Relaxed crystal structures

PtMoS4 (P63/mmc), relaxed in r2SCAN+rVV10:
{"group": "P6_3/mmc", "cell": {"a": 3.344, "c": 23.544}, "sites": [["Pt", "2a", 0, 0, 0], ["Mo", "2b", 0, 0, 0.25], ["S", "4f", "1/3", "2/3", 0.0573], ["S", "4f", "1/3", "2/3", 0.6861]]}

PtMoS4 (P312), relaxed in r2SCAN+rVV10:
{"group": "P312", "cell": {"a": 6.256, "c": 39.454}, "sites": [["Mo", "1a", 0, 0, 0], ["Mo", "3j", 0.5, 0.5, 0], ["S", "2i", "2/3", "1/3", 0.0398], ["S", "6l", 0.1667, 0.3333, 0.0398], ["Mo", "2i", "2/3", "1/3", 0.1586], ["Mo", "6l", 0.1673, 0.3332, 0.1586], ["S", "2g", 0, 0, 0.1188], ["S", "6l", 0.4994, -0.0001, 0.1188], ["S", "2g", 0, 0, 0.1986], ["S", "6l", 0.4984, -0.0001, 0.1983], ["Pt", "2g", 0, 0, 0.3128], ["Pt", "2h", "1/3", "2/3", 0.3123], ["Pt", "2i", "2/3", "1/3", 0.3122], ["S", "6l", 0.669, -0.0002, 0.2819], ["S", "6l", 0.3348, 0.0001, 0.3425], ["Pt", "2g", 0, 0, 0.4374], ["Pt", "2h", "1/3", "2/3", 0.4374], ["Pt", "2i", "2/3", "1/3", 0.4374], ["S", "6l", 0.6668, 0, 0.4072], ["S", "6l", 0.3335, 0, 0.4677]]}

PtMoS4 (Pm), relaxed in r2SCAN+rVV10:
{"group": "Pm", "cell": {"a": 5.913, "b": 10.117, "c": 5.753, "beta": 89.72}, "sites": [["Mo", "1a", 0.44, 0, 0.5], ["Mo", "2c", 0.0362, 0.1395, 0.5043], ["Pt", "1b", -0.0161, 0.5, 0.5219], ["Pt", "2c", 0.4868, 0.3235, 0.5139], ["S", "1a", 0.171, 0, 0.8009], ["S", "2c", 0.6695, 0.1568, 0.738], ["S", "1b", 0.6399, 0.5, 0.7307], ["S", "2c", 0.1478, 0.3286, 0.7492], ["S", "1a", 0.8198, 0, 0.2623], ["S", "2c", 0.3309, 0.1661, 0.2323], ["S", "1b", 0.3189, 0.5, 0.2984], ["S", "2c", 0.8293, 0.3266, 0.2943]]}

PtMoS4 (P42/mcm), relaxed in r2SCAN+rVV10:
{"group": "P4_2/mcm", "cell": {"a": 5.181, "c": 11.361}, "sites": [["Pt", "2a", 0, 0, 0], ["Mo", "2b", 0, 0, 0.25], ["S", "8o", 0.2414, 0.2414, 0.1348]]}

PtMoS4 (P312), relaxed in r2SCAN+rVV10:
{"group": "P312", "cell": {"a": 6.245, "c": 41.384}, "sites": [["Mo", "1a", 0, 0, 0], ["Mo", "3j", 0.5001, 0.4999, 0], ["S", "2i", "2/3", "1/3", 0.0381], ["S", "6l", 0.1658, 0.3335, 0.0379], ["Mo", "2i", "2/3", "1/3", 0.2932], ["Mo", "6l", 0.1665, 0.3331, 0.2932], ["S", "2g", 0, 0, 0.2551], ["S", "6l", 0.5009, -0.0001, 0.2552], ["S", "2g", 0, 0, 0.3313], ["S", "6l", 0.499, -0.0001, 0.3311], ["Pt", "2g", 0, 0, 0.146], ["Pt", "2h", "1/3", "2/3", 0.1466], ["Pt", "2i", "2/3", "1/3", 0.1472], ["S", "6l", 0.6646, 0.0027, 0.1176], ["S", "6l", 0.3286, -0.002, 0.1756], ["Pt", "2g", 0, 0, 0.4405], ["Pt", "2h", "1/3", "2/3", 0.4401], ["Pt", "2i", "2/3", "1/3", 0.44], ["S", "6l", 0.6689, -0.0002, 0.411], ["S", "6l", 0.3346, 0.0001, 0.4689]]}
